Relaxed surfaces of PaOs2Si2 (I4/mmm)

Miller indices refer to the conventional cell with roughly a = 4.2 Å, c = 9.7 Å. A slab's termination, or an adsorbate's site, needn't be the most stable one. Unless it was free, the lattice is the bulk crystal's, which may come from another functional.

A (001) slab (8 Os, 4 Pa and 8 Si atoms), relaxed in RPBE:
20
Lattice="4.2009 0 0 0 8.4017 0 0 0 25.1419" pbc="T T F"
Pa 0 0 8.23
Si 2.1 2.156 8.874
Si 2.1 6.246 8.874
Os 2.1 0 10.156
Os 0 2.087 10.15
Os 2.1 4.201 10.2
Os 0 6.315 10.15
Si 0 4.201 11.349
Si 0 0 11.386
Pa 2.1 2.097 12.571
Pa 2.1 6.305 12.571
Si 0 0 13.756
Si 0 4.201 13.792
Os 2.1 4.201 14.942
Os 2.1 0 14.986
Os 0 2.087 14.991
Os 0 6.315 14.991
Si 2.1 2.156 16.268
Si 2.1 6.246 16.268
Pa 0 0 16.912

A (001) slab with H added as an adsorbate (1 H, 16 Os, 8 Pa and 16 Si atoms), relaxed in RPBE with the first 26 atoms held:
41
Lattice="8.4017 0 0 0 8.4017 0 0 0 25.1419" pbc="T T F"
Pa 0 0 6.98
Pa 4.201 0 6.98
Si 2.1 2.156 7.624
Si 6.301 2.156 7.624
Si 2.1 6.246 7.624
Si 6.301 6.246 7.624
Os 2.1 0 8.906
Os 6.301 0 8.906
Os 0 2.087 8.9
Os 4.201 2.087 8.9
Os 0 6.315 8.9
Os 4.201 6.315 8.9
Os 2.1 4.201 8.95
Os 6.301 4.201 8.95
Si 0 0 10.136
Si 4.201 0 10.136
Si 0 4.201 10.099
Si 4.201 4.201 10.099
Pa 2.1 2.097 11.321
Pa 6.301 2.097 11.321
Pa 2.1 6.305 11.321
Pa 6.301 6.305 11.321
Si 0 0 12.506
Si 4.201 0 12.506
Si 0 4.201 12.542
Si 4.201 4.201 12.542
Os 2.1 0 13.71
Os 6.301 0 13.717
Os 0.006 2.087 13.728
Os 4.195 2.087 13.728
Os 2.1 4.201 13.673
Os 6.301 4.201 13.692
Os 0.006 6.315 13.728
Os 4.195 6.315 13.728
Si 6.301 2.109 14.964
Si 2.101 2.183 14.984
Si 2.101 6.219 14.984
Si 6.301 6.293 14.964
Pa 0.185 0 15.738
Pa 4.016 0 15.738
H 2.101 0 16.946

A (001) slab with H added as an adsorbate (1 H, 16 Os, 8 Pa and 16 Si atoms), relaxed in RPBE with the first 26 atoms held:
41
Lattice="8.4017 0 0 0 8.4017 0 0 0 25.1419" pbc="T T F"
Pa 0 0 6.98
Pa 4.201 0 6.98
Si 2.1 2.156 7.624
Si 6.301 2.156 7.624
Si 2.1 6.246 7.624
Si 6.301 6.246 7.624
Os 2.1 0 8.906
Os 6.301 0 8.906
Os 0 2.087 8.9
Os 4.201 2.087 8.9
Os 0 6.315 8.9
Os 4.201 6.315 8.9
Os 2.1 4.201 8.95
Os 6.301 4.201 8.95
Si 0 0 10.136
Si 4.201 0 10.136
Si 0 4.201 10.099
Si 4.201 4.201 10.099
Pa 2.1 2.097 11.321
Pa 6.301 2.097 11.321
Pa 2.1 6.305 11.321
Pa 6.301 6.305 11.321
Si 0 0 12.506
Si 4.201 0 12.506
Si 0 4.201 12.542
Si 4.201 4.201 12.542
Os 6.301 0.008 13.741
Os 2.101 4.213 13.683
Os 6.301 4.202 13.688
Os 0.004 6.317 13.748
Os 4.197 6.317 13.749
Os 2.1 8.394 13.744
Os 4.204 2.089 13.76
Os 8.398 2.089 13.759
Si 2.1 2.169 14.936
Si 6.301 2.155 15.036
Si 2.1 6.24 15.048
Si 6.302 6.245 15.012
Pa 0.001 8.374 15.676
Pa 4.202 8.372 15.676
H 2.093 1.537 16.459
